Relaxed structures from a DFT study of interstitial F at the (211) twin boundary in θ-CuAl2

They can include metastable forms and reference structures, such as a clean host or a free molecule. Learned potentials proposed many of the starting structures, and made any amorphous part.

A periodic cell (Al96Cu48F), relaxed in r2SCAN with the first 24 atoms held:
145
Lattice="6.8402 -4.8015 0 1.689 9.603 0 0 0 28.1067" pbc="T T T"
Cu 1.464 2.077 0.713
Cu 2.308 6.878 0.713
Al 4.456 -0.753 1.02
Al 5.3 4.048 1.02
Al 5.98 -3.622 1.318
Al 6.825 1.18 1.318
Al 1.536 -0.371 1.495
Al 2.381 4.43 1.495
Al 3.8 1.877 1.702
Al 4.644 6.678 1.702
Cu 6.787 -1.255 1.821
Cu 7.631 3.546 1.821
Cu 1.587 2.341 26.371
Cu 2.431 7.142 26.371
Al 5.429 0.671 26.752
Al 6.273 5.473 26.752
Al 0.71 0.084 27.033
Al 1.554 4.885 27.033
Al 2.979 -1.721 27.088
Al 3.823 3.08 27.088
Al 6.177 -1.979 27.387
Al 7.022 2.823 27.387
Cu 3.087 0.707 27.653
Cu 3.932 5.509 27.653
Cu 5.325 0.292 3.054
Cu 6.169 5.093 3.054
Al 1.454 2.049 3.261
Al 2.296 6.849 3.26
Al 5.307 -2.193 3.703
Al 3.003 -0.578 3.672
Al 6.154 2.608 3.706
Al 3.848 4.223 3.671
Al 7.633 -0.095 4.001
Al 8.478 4.708 4.001
Cu 3.803 1.751 4.234
Cu 4.645 6.553 4.234
Cu 2.292 3.209 5.395
Cu 3.135 8.008 5.393
Al 5.296 0.216 5.604
Al 6.14 5.017 5.601
Al 6.797 -2.44 5.922
Al 7.642 2.362 5.924
Al 2.303 0.742 6.045
Al 3.155 5.542 6.055
Al 3.802 -1.902 6.338
Al 4.647 2.899 6.337
Cu 7.643 -0.113 6.55
Cu 8.484 4.686 6.548
Cu 5.292 -3.445 7.709
Cu 6.143 1.356 7.714
Al 2.286 3.138 7.946
Al 3.128 7.941 7.944
Al 6.127 -1.118 8.332
Al 3.791 0.5 8.268
Al 6.969 3.681 8.337
Al 4.636 5.303 8.289
Al 0.793 1.01 8.678
Al 1.647 5.805 8.688
Cu 3.779 -1.968 8.882
Cu 4.629 2.828 8.877
Cu 2.286 -0.524 10.086
Cu 3.131 4.277 10.089
Al 5.258 -3.485 10.227
Al 6.147 1.329 10.248
Al 0.799 3.411 10.528
Al 1.638 8.194 10.518
Al 3.161 1.818 10.7
Al 4.018 6.605 10.753
Al 4.672 -0.781 10.958
Al 5.438 3.986 11.002
Cu 0.769 0.932 11.231
Cu 1.655 5.746 11.262
Cu 6.071 -2.314 12.286
Cu 6.947 2.475 12.325
Al 2.477 -0.339 12.558
Al 3.095 4.101 12.665
Al 7.55 4.841 12.718
Al 6.907 -0.083 12.898
Al 4.692 1.718 12.993
Al 5.491 6.566 13.037
Al 1.452 2.016 13.343
Al 2.171 6.542 13.496
Cu 4.606 -0.697 13.623
Cu 5.402 4.07 13.602
F 3.01 8.253 13.665
Cu 6.233 -2.066 14.763
Cu 7.029 2.709 14.798
Al 3.241 0.8 15.105
Al 4.085 5.52 15.11
Al 1.71 3.624 15.4
Al 6.151 0.369 15.543
Al 6.982 5.196 15.471
Al 2.354 8.422 15.644
Al 3.9 -1.872 15.774
Al 4.724 2.919 15.781
Cu 0.897 1.255 15.888
Cu 1.742 6.049 15.937
Cu 2.371 -0.294 17.119
Cu 3.213 4.501 17.154
Al 6.234 -2.053 17.327
Al 7.053 2.755 17.362
Al 4.696 0.573 17.746
Al 5.562 5.374 17.716
Al 2.376 2.187 17.783
Al 3.252 6.97 17.818
Al 0.046 0.103 18.106
Al 0.893 4.876 18.09
Cu 3.895 -1.754 18.311
Cu 4.729 3.046 18.326
Cu 5.399 -3.208 19.484
Cu 6.247 1.59 19.483
Al 2.393 -0.221 19.676
Al 3.242 4.582 19.697
Al 0.898 2.441 20.011
Al 1.748 7.241 20.018
Al 5.387 -0.744 20.128
Al 6.23 4.063 20.128
Al 3.886 1.894 20.427
Al 4.74 6.706 20.429
Cu 0.054 0.114 20.642
Cu 0.898 4.915 20.641
Cu 2.4 3.444 21.806
Cu 3.249 8.25 21.808
Al 5.411 -3.131 22.034
Al 6.252 1.666 22.032
Al 3.905 -0.495 22.365
Al 1.572 1.119 22.422
Al 4.746 4.307 22.368
Al 2.418 5.921 22.42
Al 6.895 -1.002 22.77
Al 7.743 3.798 22.77
Cu 3.911 1.974 22.971
Cu 4.756 6.777 22.974
Cu 5.399 0.536 24.176
Cu 6.245 5.335 24.175
Al 2.414 3.504 24.332
Al 3.261 8.305 24.334
Al 6.893 -3.392 24.614
Al 7.739 1.41 24.61
Al 4.525 -1.792 24.823
Al 5.369 3.009 24.823
Al 3.069 0.803 25.094
Al 3.916 5.605 25.095
Cu 6.906 -0.909 25.316
Cu 7.75 3.891 25.316

A periodic cell (Al96Cu48F), relaxed in r2SCAN with the first 24 atoms held:
145
Lattice="6.8402 -4.8015 0 1.689 9.603 0 0 0 28.1067" pbc="T T T"
Cu 1.464 2.077 0.713
Cu 2.308 6.878 0.713
Al 4.456 -0.753 1.02
Al 5.3 4.048 1.02
Al 5.98 -3.622 1.318
Al 6.825 1.18 1.318
Al 1.536 -0.371 1.495
Al 2.381 4.43 1.495
Al 3.8 1.877 1.702
Al 4.644 6.678 1.702
Cu 6.787 -1.255 1.821
Cu 7.631 3.546 1.821
Cu 1.587 2.341 26.371
Cu 2.431 7.142 26.371
Al 5.429 0.671 26.752
Al 6.273 5.473 26.752
Al 0.71 0.084 27.033
Al 1.554 4.885 27.033
Al 2.979 -1.721 27.088
Al 3.823 3.08 27.088
Al 6.177 -1.979 27.387
Al 7.022 2.823 27.387
Cu 3.087 0.707 27.653
Cu 3.932 5.509 27.653
Cu 5.326 0.289 3.054
Cu 6.172 5.089 3.054
Al 1.456 2.043 3.259
Al 2.3 6.848 3.261
Al 5.31 -2.197 3.705
Al 3.006 -0.586 3.67
Al 6.157 2.606 3.704
Al 3.852 4.217 3.671
Al 7.639 -0.102 4.001
Al 8.483 4.702 3.999
Cu 3.809 1.746 4.234
Cu 4.65 6.545 4.233
Cu 2.299 3.194 5.395
Cu 3.14 8 5.394
Al 5.303 0.204 5.601
Al 6.143 5.005 5.602
Al 6.798 -2.448 5.922
Al 7.65 2.35 5.922
Al 2.315 0.729 6.049
Al 3.159 5.532 6.05
Al 3.81 -1.915 6.334
Al 4.654 2.889 6.35
Cu 7.649 -0.129 6.546
Cu 8.492 4.677 6.55
Cu 5.3 -3.462 7.712
Cu 6.157 1.345 7.707
Al 2.29 3.144 7.943
Al 3.138 7.931 7.949
Al 3.833 0.454 8.247
Al 6.142 -1.137 8.347
Al 6.978 3.668 8.335
Al 4.64 5.283 8.285
Al 0.795 0.995 8.679
Al 1.661 5.801 8.683
Cu 3.786 -1.996 8.871
Cu 4.648 2.82 8.904
Cu 2.301 -0.547 10.104
Cu 3.142 4.279 10.117
Al 5.298 -3.493 10.249
Al 6.167 1.269 10.229
Al 3.014 1.8 10.454
Al 1.644 8.209 10.535
Al 0.791 3.413 10.579
Al 4.008 6.6 10.725
Al 4.652 -0.856 10.983
Al 5.485 4.053 11.013
Cu 0.792 0.924 11.264
Cu 1.636 5.74 11.255
F 3.716 1.883 12.118
Cu 6.073 -2.342 12.333
Cu 6.934 2.489 12.283
Al 2.242 -0.672 12.701
Al 3.099 4.353 12.765
Al 7.775 4.73 12.938
Al 6.981 -0.094 12.982
Al 5.518 6.555 13.032
Al 4.968 1.722 13.399
Al 2.316 6.863 13.355
Al 1.329 1.9 13.457
Cu 4.585 -0.707 13.61
Cu 5.437 4.153 13.619
Cu 6.202 -2.042 14.819
Cu 7.053 2.752 14.782
Al 3.192 0.755 15.108
Al 4.076 5.624 15.119
Al 1.746 3.648 15.33
Al 2.527 8.466 15.415
Al 6.198 0.358 15.62
Al 6.988 5.209 15.551
Al 3.886 -1.85 15.796
Al 4.721 2.968 15.809
Cu 1.742 6.09 15.901
Cu 0.87 1.29 15.951
Cu 2.36 -0.264 17.149
Cu 3.198 4.533 17.128
Al 7.075 2.78 17.345
Al 6.223 -2.018 17.369
Al 5.533 5.402 17.75
Al 4.681 0.6 17.756
Al 2.368 2.227 17.781
Al 3.218 7.018 17.784
Al 0.04 0.114 18.095
Al 0.899 4.921 18.095
Cu 3.875 -1.733 18.332
Cu 4.725 3.073 18.319
Cu 5.39 -3.188 19.495
Cu 6.238 1.618 19.486
Al 2.387 -0.191 19.694
Al 3.231 4.607 19.685
Al 0.889 2.463 20.015
Al 1.736 7.264 20.012
Al 5.382 -0.718 20.135
Al 6.225 4.082 20.135
Al 3.885 1.926 20.428
Al 4.724 6.718 20.431
Cu 0.05 0.135 20.641
Cu 0.891 4.94 20.642
Cu 2.395 3.465 21.803
Cu 3.239 8.264 21.807
Al 5.402 -3.119 22.039
Al 6.245 1.687 22.035
Al 3.896 -0.481 22.369
Al 1.566 1.137 22.423
Al 4.743 4.318 22.369
Al 2.412 5.937 22.421
Al 6.891 -0.988 22.769
Al 7.735 3.815 22.771
Cu 3.904 1.988 22.973
Cu 4.749 6.789 22.972
Cu 5.397 0.545 24.176
Cu 6.24 5.346 24.177
Al 2.41 3.512 24.332
Al 3.251 8.311 24.333
Al 6.89 -3.386 24.612
Al 7.735 1.416 24.614
Al 4.524 -1.784 24.821
Al 5.369 3.017 24.82
Al 3.069 0.81 25.093
Al 3.911 5.61 25.092
Cu 6.904 -0.906 25.316
Cu 7.748 3.897 25.317

A periodic cell (Al96Cu48F), relaxed in r2SCAN with the first 24 atoms held:
145
Lattice="6.8402 -4.8015 0 1.689 9.603 0 0 0 28.1067" pbc="T T T"
Cu 1.464 2.077 0.713
Cu 2.308 6.878 0.713
Al 4.456 -0.753 1.02
Al 5.3 4.048 1.02
Al 5.98 -3.622 1.318
Al 6.825 1.18 1.318
Al 1.536 -0.371 1.495
Al 2.381 4.43 1.495
Al 3.8 1.877 1.702
Al 4.644 6.678 1.702
Cu 6.787 -1.255 1.821
Cu 7.631 3.546 1.821
Cu 1.587 2.341 26.371
Cu 2.431 7.142 26.371
Al 5.429 0.671 26.752
Al 6.273 5.473 26.752
Al 0.71 0.084 27.033
Al 1.554 4.885 27.033
Al 2.979 -1.721 27.088
Al 3.823 3.08 27.088
Al 6.177 -1.979 27.387
Al 7.022 2.823 27.387
Cu 3.087 0.707 27.653
Cu 3.932 5.509 27.653
Cu 5.32 0.293 3.052
Cu 6.164 5.094 3.053
Al 1.449 2.048 3.26
Al 2.294 6.851 3.259
Al 5.3 -2.191 3.7
Al 2.998 -0.576 3.672
Al 6.147 2.61 3.701
Al 3.843 4.225 3.673
Al 7.628 -0.089 4.001
Al 8.47 4.71 4.002
Cu 3.795 1.754 4.232
Cu 4.64 6.556 4.231
Cu 2.28 3.211 5.392
Cu 3.126 8.012 5.394
Al 5.287 0.22 5.601
Al 6.127 5.019 5.601
Al 6.783 -2.438 5.92
Al 7.626 2.363 5.918
Al 2.29 0.746 6.043
Al 3.137 5.546 6.043
Al 3.792 -1.897 6.335
Al 4.634 2.902 6.338
Cu 7.626 -0.111 6.55
Cu 8.468 4.688 6.546
Cu 5.277 -3.441 7.712
Cu 6.123 1.361 7.715
Al 2.271 3.141 7.942
Al 3.113 7.942 7.941
Al 6.102 -1.114 8.329
Al 3.775 0.504 8.272
Al 6.947 3.687 8.328
Al 4.621 5.304 8.273
Al 0.783 1.011 8.667
Al 1.63 5.813 8.676
Cu 3.766 -1.964 8.876
Cu 4.611 2.836 8.88
Cu 2.272 -0.522 10.075
Cu 3.119 4.279 10.082
Al 5.259 -3.486 10.238
Al 6.111 1.319 10.245
Al 0.777 3.406 10.514
Al 1.625 8.205 10.511
Al 3.138 1.807 10.722
Al 3.989 6.607 10.722
Al 4.6 -0.79 10.993
Al 5.449 4.011 10.996
Cu 0.763 0.924 11.212
Cu 1.619 5.73 11.229
Cu 6.078 -2.333 12.286
Cu 6.938 2.484 12.285
Al 2.231 -0.654 12.653
Al 3.086 4.151 12.658
Al 6.951 -0.076 12.899
Al 7.805 4.738 12.928
Al 4.695 1.752 12.962
Al 5.527 6.558 12.991
Al 1.484 1.99 13.279
Al 2.335 6.804 13.311
Cu 4.563 -0.671 13.536
Cu 5.42 4.134 13.549
Cu 6.242 -1.971 14.725
Cu 7.063 2.801 14.725
Al 3.192 0.805 15.023
Al 4.064 5.605 15.043
Al 1.795 3.667 15.244
Al 2.524 8.481 15.346
Al 6.045 0.518 15.38
Al 6.953 5.209 15.472
Al 3.852 -1.79 15.696
Al 4.714 2.991 15.726
Cu 0.897 1.321 15.842
Cu 1.722 6.098 15.836
Cu 2.35 -0.256 17.081
Cu 3.216 4.546 17.085
Al 6.002 -2.325 17.193
Al 7.05 2.83 17.274
F 7.005 -0.931 17.646
Al 4.65 0.644 17.693
Al 5.533 5.409 17.718
Al 3.241 7.058 17.749
Al 2.433 2.185 17.774
Al 0.08 0.099 18.083
Al 1.134 5.266 18.165
Cu 3.882 -1.712 18.296
Cu 4.746 3.091 18.289
Cu 5.421 -3.18 19.478
Cu 6.242 1.618 19.47
Al 2.404 -0.204 19.676
Al 3.265 4.571 19.695
Al 1.766 7.269 20.022
Al 5.372 -0.715 20.144
Al 0.956 2.403 20.065
Al 6.246 4.084 20.108
Al 3.912 1.917 20.425
Al 4.748 6.707 20.416
Cu 0.062 0.113 20.646
Cu 0.904 4.914 20.639
Cu 2.425 3.454 21.825
Cu 3.262 8.249 21.807
Al 5.414 -3.131 22.027
Al 6.263 1.671 22.029
Al 3.909 -0.493 22.379
Al 1.592 1.117 22.436
Al 4.771 4.307 22.36
Al 2.427 5.924 22.414
Al 6.907 -0.999 22.767
Al 7.751 3.801 22.772
Cu 3.928 1.977 22.981
Cu 4.763 6.774 22.973
Cu 5.41 0.536 24.182
Cu 6.253 5.34 24.175
Al 2.426 3.501 24.342
Al 3.265 8.3 24.332
Al 6.9 -3.392 24.609
Al 7.745 1.41 24.61
Al 4.53 -1.79 24.822
Al 5.38 3.01 24.824
Al 3.077 0.804 25.096
Al 3.922 5.611 25.096
Cu 6.912 -0.912 25.314
Cu 7.756 3.893 25.317

A periodic cell (Al96Cu48F), relaxed in r2SCAN with the first 24 atoms held:
145
Lattice="6.8402 -4.8015 0 1.689 9.603 0 0 0 28.1067" pbc="T T T"
Cu 1.464 2.077 0.713
Cu 2.308 6.878 0.713
Al 4.456 -0.753 1.02
Al 5.3 4.048 1.02
Al 5.98 -3.622 1.318
Al 6.825 1.18 1.318
Al 1.536 -0.371 1.495
Al 2.381 4.43 1.495
Al 3.8 1.877 1.702
Al 4.644 6.678 1.702
Cu 6.787 -1.255 1.821
Cu 7.631 3.546 1.821
Cu 1.587 2.341 26.371
Cu 2.431 7.142 26.371
Al 5.429 0.671 26.752
Al 6.273 5.473 26.752
Al 0.71 0.084 27.033
Al 1.554 4.885 27.033
Al 2.979 -1.721 27.088
Al 3.823 3.08 27.088
Al 6.177 -1.979 27.387
Al 7.022 2.823 27.387
Cu 3.087 0.707 27.653
Cu 3.932 5.509 27.653
Cu 5.328 0.285 3.056
Cu 6.172 5.09 3.053
Al 1.456 2.04 3.259
Al 2.3 6.849 3.259
Al 5.314 -2.2 3.709
Al 3.005 -0.586 3.67
Al 6.157 2.604 3.704
Al 3.854 4.217 3.669
Al 7.642 -0.104 3.994
Al 8.481 4.701 4.004
Cu 3.81 1.744 4.229
Cu 4.652 6.547 4.234
Cu 2.305 3.197 5.386
Cu 3.138 7.995 5.393
Al 5.3 0.203 5.602
Al 6.148 5.009 5.601
Al 6.809 -2.464 5.908
Al 7.645 2.346 5.925
Al 2.3 0.731 6.031
Al 3.166 5.533 6.05
Al 3.803 -1.915 6.347
Al 4.655 2.89 6.343
Cu 7.657 -0.126 6.53
Cu 8.49 4.669 6.55
Cu 5.298 -3.464 7.721
Cu 6.137 1.329 7.715
Al 2.303 3.135 7.946
Al 3.139 7.931 7.955
Al 3.764 0.505 8.25
Al 6.17 -1.174 8.286
Al 6.984 3.688 8.326
Al 4.643 5.301 8.292
Al 0.803 1 8.688
Al 1.676 5.772 8.668
Cu 3.795 -1.965 8.892
Cu 4.624 2.833 8.894
Cu 2.285 -0.504 10.101
Cu 3.152 4.302 10.111
Al 6.37 1.642 10.156
Al 5.309 -3.5 10.264
Al 0.831 3.384 10.538
Al 1.657 8.237 10.566
F 5.35 0.31 10.719
Al 3.077 1.873 10.758
Al 3.998 6.603 10.773
Al 5.452 4.036 11.079
Al 4.389 -1.104 11.172
Cu 0.778 0.922 11.283
Cu 1.635 5.734 11.286
Cu 6.127 -2.308 12.348
Cu 6.942 2.496 12.369
Al 3.112 4.19 12.716
Al 2.247 -0.588 12.761
Al 7.813 4.762 13.012
Al 7.076 -0.079 13.098
Al 5.553 6.565 13.108
Al 4.681 1.83 13.178
Al 1.522 2.018 13.365
Al 2.368 6.841 13.352
Cu 4.619 -0.636 13.643
Cu 5.441 4.164 13.648
Cu 6.208 -2.057 14.799
Cu 7.05 2.762 14.799
Al 3.211 0.788 15.132
Al 4.063 5.611 15.124
Al 1.676 3.645 15.442
Al 2.531 8.456 15.417
Al 6.128 0.408 15.596
Al 6.982 5.21 15.584
Al 3.881 -1.83 15.793
Al 4.718 2.976 15.8
Cu 0.882 1.284 15.918
Cu 1.727 6.086 15.892
Cu 3.195 4.545 17.145
Cu 2.348 -0.262 17.153
Al 7.067 2.784 17.344
Al 6.223 -2.017 17.355
Al 4.673 0.607 17.771
Al 2.365 2.224 17.8
Al 5.52 5.413 17.765
Al 3.21 7.024 17.792
Al 0.041 0.12 18.099
Al 0.888 4.927 18.092
Cu 3.877 -1.721 18.328
Cu 4.72 3.081 18.325
Cu 5.391 -3.179 19.49
Cu 6.237 1.624 19.485
Al 2.384 -0.186 19.699
Al 3.229 4.615 19.695
Al 0.887 2.467 20.019
Al 1.733 7.269 20.015
Al 5.381 -0.713 20.138
Al 6.224 4.088 20.137
Al 3.883 1.927 20.433
Al 4.726 6.728 20.431
Cu 0.044 0.139 20.644
Cu 0.889 4.943 20.642
Cu 2.393 3.468 21.808
Cu 3.238 8.268 21.809
Al 5.4 -3.114 22.038
Al 6.245 1.686 22.037
Al 3.895 -0.48 22.373
Al 1.566 1.14 22.424
Al 4.737 4.321 22.374
Al 2.41 5.942 22.423
Al 6.889 -0.986 22.769
Al 7.734 3.816 22.771
Cu 3.904 1.989 22.976
Cu 4.748 6.79 22.973
Cu 5.397 0.546 24.178
Cu 6.24 5.348 24.178
Al 2.408 3.512 24.335
Al 3.252 8.312 24.335
Al 6.889 -3.385 24.615
Al 7.734 1.417 24.615
Al 4.524 -1.784 24.821
Al 5.368 3.018 24.823
Al 3.069 0.809 25.094
Al 3.913 5.613 25.093
Cu 6.903 -0.905 25.317
Cu 7.748 3.897 25.316

A periodic cell (Al96Cu48F), relaxed in r2SCAN with the first 24 atoms held:
145
Lattice="6.8402 -4.8015 0 1.689 9.603 0 0 0 28.1067" pbc="T T T"
Cu 1.464 2.077 0.713
Cu 2.308 6.878 0.713
Al 4.456 -0.753 1.02
Al 5.3 4.048 1.02
Al 5.98 -3.622 1.318
Al 6.825 1.18 1.318
Al 1.536 -0.371 1.495
Al 2.381 4.43 1.495
Al 3.8 1.877 1.702
Al 4.644 6.678 1.702
Cu 6.787 -1.255 1.821
Cu 7.631 3.546 1.821
Cu 1.587 2.341 26.371
Cu 2.431 7.142 26.371
Al 5.429 0.671 26.752
Al 6.273 5.473 26.752
Al 0.71 0.084 27.033
Al 1.554 4.885 27.033
Al 2.979 -1.721 27.088
Al 3.823 3.08 27.088
Al 6.177 -1.979 27.387
Al 7.022 2.823 27.387
Cu 3.087 0.707 27.653
Cu 3.932 5.509 27.653
Cu 5.322 0.292 3.051
Cu 6.167 5.093 3.051
Al 1.452 2.05 3.259
Al 2.293 6.851 3.26
Al 5.302 -2.192 3.699
Al 3.001 -0.578 3.671
Al 6.149 2.609 3.7
Al 3.847 4.224 3.67
Al 7.629 -0.092 4
Al 8.474 4.71 3.998
Cu 3.798 1.754 4.23
Cu 4.641 6.554 4.23
Cu 2.284 3.211 5.391
Cu 3.128 8.012 5.391
Al 5.288 0.219 5.599
Al 6.132 5.02 5.598
Al 6.788 -2.438 5.915
Al 7.635 2.362 5.918
Al 2.294 0.744 6.037
Al 3.142 5.546 6.042
Al 3.795 -1.899 6.331
Al 4.642 2.903 6.33
Cu 7.632 -0.114 6.548
Cu 8.474 4.689 6.545
Cu 5.286 -3.441 7.71
Cu 6.134 1.358 7.71
Al 2.281 3.147 7.941
Al 3.121 7.942 7.936
Al 6.12 -1.118 8.335
Al 3.782 0.501 8.252
Al 6.957 3.685 8.331
Al 4.629 5.305 8.268
Al 0.787 1.015 8.669
Al 1.647 5.81 8.676
Cu 3.776 -1.966 8.872
Cu 4.623 2.837 8.867
Cu 2.276 -0.526 10.067
Cu 3.136 4.286 10.08
Al 5.265 -3.485 10.241
Al 6.154 1.318 10.221
Al 0.784 3.425 10.542
Al 1.635 8.201 10.522
Al 3.078 1.815 10.628
Al 4.007 6.604 10.726
Al 4.625 -0.788 10.973
Al 5.476 4.011 10.991
Cu 0.75 0.929 11.212
Cu 1.641 5.722 11.248
Cu 6.077 -2.311 12.29
Cu 6.965 2.471 12.306
Al 2.248 -0.644 12.596
Al 4.74 1.624 12.683
Al 3.11 4.122 12.654
Al 7.816 4.738 12.947
Al 7.018 -0.076 13.017
Al 5.542 6.535 13.009
Al 1.436 2.014 13.304
Al 2.38 6.82 13.321
Cu 5.468 4.098 13.548
Cu 4.614 -0.695 13.56
Cu 6.195 -2.094 14.758
Cu 7.097 2.721 14.762
Al 3.023 0.501 14.919
F 3.898 2.06 15.049
Al 4.057 5.559 15.035
Al 1.605 3.642 15.458
Al 7.015 5.191 15.545
Al 2.505 8.412 15.453
Al 6.193 0.345 15.608
Al 3.904 -1.903 15.775
Cu 0.896 1.266 15.906
Al 4.98 3.216 15.903
Cu 1.768 6.062 15.902
Cu 2.4 -0.275 17.128
Cu 3.219 4.519 17.134
Al 6.238 -2.056 17.342
Al 7.155 2.733 17.39
Al 4.721 0.565 17.778
Al 2.375 2.198 17.813
Al 5.561 5.381 17.759
Al 3.248 6.994 17.799
Al 0.084 0.101 18.092
Al 0.921 4.888 18.111
Cu 3.905 -1.761 18.317
Cu 4.742 3.044 18.334
Cu 5.413 -3.216 19.491
Cu 6.267 1.59 19.502
Al 2.407 -0.223 19.684
Al 3.251 4.589 19.695
Al 0.909 2.445 20.022
Al 1.767 7.241 20.018
Al 5.408 -0.747 20.136
Al 6.247 4.057 20.142
Al 3.901 1.898 20.433
Al 4.747 6.701 20.433
Cu 0.07 0.114 20.645
Cu 0.915 4.917 20.66
Cu 2.414 3.444 21.816
Cu 3.259 8.251 21.811
Al 5.416 -3.137 22.037
Al 6.265 1.666 22.044
Al 3.917 -0.497 22.365
Al 1.581 1.121 22.426
Al 4.758 4.306 22.374
Al 2.433 5.92 22.428
Al 6.906 -1.005 22.775
Al 7.75 3.804 22.773
Cu 3.92 1.972 22.975
Cu 4.765 6.779 22.977
Cu 5.404 0.533 24.178
Cu 6.249 5.337 24.18
Al 2.422 3.501 24.337
Al 3.264 8.306 24.336
Al 6.897 -3.393 24.614
Al 7.739 1.411 24.613
Al 4.53 -1.793 24.828
Al 5.375 3.009 24.826
Al 3.074 0.804 25.096
Al 3.918 5.607 25.095
Cu 6.91 -0.909 25.317
Cu 7.754 3.892 25.317

A periodic cell (Al96Cu48F), relaxed in r2SCAN with the first 24 atoms held:
145
Lattice="6.8402 -4.8015 0 1.689 9.603 0 0 0 28.1067" pbc="T T T"
Cu 1.464 2.077 0.713
Cu 2.308 6.878 0.713
Al 4.456 -0.753 1.02
Al 5.3 4.048 1.02
Al 5.98 -3.622 1.318
Al 6.825 1.18 1.318
Al 1.536 -0.371 1.495
Al 2.381 4.43 1.495
Al 3.8 1.877 1.702
Al 4.644 6.678 1.702
Cu 6.787 -1.255 1.821
Cu 7.631 3.546 1.821
Cu 1.587 2.341 26.371
Cu 2.431 7.142 26.371
Al 5.429 0.671 26.752
Al 6.273 5.473 26.752
Al 0.71 0.084 27.033
Al 1.554 4.885 27.033
Al 2.979 -1.721 27.088
Al 3.823 3.08 27.088
Al 6.177 -1.979 27.387
Al 7.022 2.823 27.387
Cu 3.087 0.707 27.653
Cu 3.932 5.509 27.653
Cu 5.319 0.289 3.051
Cu 6.163 5.091 3.053
Al 1.447 2.043 3.256
Al 2.29 6.844 3.256
Al 5.299 -2.196 3.7
Al 2.997 -0.585 3.671
Al 6.144 2.605 3.7
Al 3.842 4.216 3.672
Al 7.626 -0.097 3.998
Al 8.469 4.703 3.998
Cu 3.793 1.746 4.23
Cu 4.636 6.547 4.229
Cu 2.276 3.198 5.388
Cu 3.12 8 5.387
Al 5.277 0.206 5.597
Al 6.12 5.005 5.598
Al 6.779 -2.454 5.918
Al 7.623 2.347 5.92
Al 2.284 0.732 6.038
Al 3.131 5.533 6.04
Al 3.782 -1.91 6.333
Al 4.629 2.889 6.336
Cu 7.618 -0.126 6.54
Cu 8.461 4.672 6.542
Cu 5.265 -3.462 7.705
Cu 6.111 1.34 7.711
Al 2.264 3.122 7.93
Al 3.102 7.923 7.934
Al 6.087 -1.135 8.311
Al 3.761 0.487 8.267
Al 6.937 3.669 8.328
Al 4.609 5.284 8.271
Al 0.77 0.986 8.665
Al 1.617 5.8 8.665
Cu 3.753 -1.984 8.873
Cu 4.6 2.818 8.882
Cu 2.252 -0.542 10.072
Cu 3.098 4.264 10.077
Al 5.237 -3.529 10.225
Al 6.084 1.305 10.235
Al 0.783 3.335 10.452
Al 1.591 8.191 10.534
Al 3.108 1.789 10.709
Al 3.962 6.596 10.713
Al 4.563 -0.824 10.992
Al 5.418 3.987 11.009
Cu 0.744 0.892 11.226
Cu 1.602 5.739 11.206
Cu 6.039 -2.394 12.278
Cu 6.879 2.44 12.342
Al 6.802 -0.133 12.621
Al 2.208 -0.641 12.656
Al 3.039 4.182 12.667
Al 7.753 4.726 12.93
Al 4.586 1.775 12.981
Al 5.483 6.563 12.986
Al 1.447 2.049 13.299
Al 2.288 6.817 13.317
Cu 5.381 4.15 13.547
Cu 4.542 -0.677 13.575
Cu 6.213 -1.972 14.743
Cu 7.102 2.948 14.79
Al 6.314 0.65 15.027
Al 3.108 0.789 14.979
Al 4.016 5.638 15.037
Al 2.58 8.501 15.349
Al 1.643 3.732 15.395
Al 7.007 5.304 15.535
Al 3.864 -1.861 15.743
Al 4.691 3.104 15.708
Cu 0.882 1.338 15.868
Cu 1.719 6.165 15.908
F 5.447 0.489 16.541
Cu 2.382 -0.226 17.102
Cu 3.225 4.606 17.116
Al 6.28 -2.069 17.375
Al 7.102 2.873 17.352
Al 2.375 2.287 17.718
Al 5.543 5.433 17.746
Al 3.225 7.071 17.77
Al 4.502 0.66 18.042
Al 0.091 0.141 18.09
Al 0.982 4.919 18.138
Cu 3.905 -1.722 18.302
Cu 4.744 3.105 18.287
Cu 5.413 -3.187 19.498
Cu 6.278 1.634 19.471
Al 2.391 -0.194 19.703
Al 3.273 4.623 19.696
Al 0.935 2.463 20.004
Al 1.768 7.275 20.018
Al 5.453 -0.737 20.133
Al 6.249 4.091 20.122
Al 3.905 1.953 20.449
Al 4.755 6.738 20.426
Cu 0.071 0.142 20.652
Cu 0.931 4.952 20.663
Cu 2.423 3.469 21.819
Cu 3.266 8.273 21.816
Al 5.425 -3.118 22.044
Al 6.267 1.69 22.032
Al 3.932 -0.483 22.355
Al 1.585 1.146 22.428
Al 4.771 4.319 22.367
Al 2.446 5.945 22.424
Al 6.914 -0.987 22.771
Al 7.756 3.816 22.775
Cu 3.926 1.982 22.978
Cu 4.773 6.793 22.976
Cu 5.412 0.544 24.178
Cu 6.254 5.346 24.181
Al 2.426 3.507 24.341
Al 3.269 8.312 24.341
Al 6.899 -3.387 24.616
Al 7.746 1.418 24.611
Al 4.534 -1.782 24.824
Al 5.38 3.018 24.823
Al 3.079 0.809 25.096
Al 3.922 5.615 25.092
Cu 6.912 -0.904 25.317
Cu 7.756 3.896 25.319
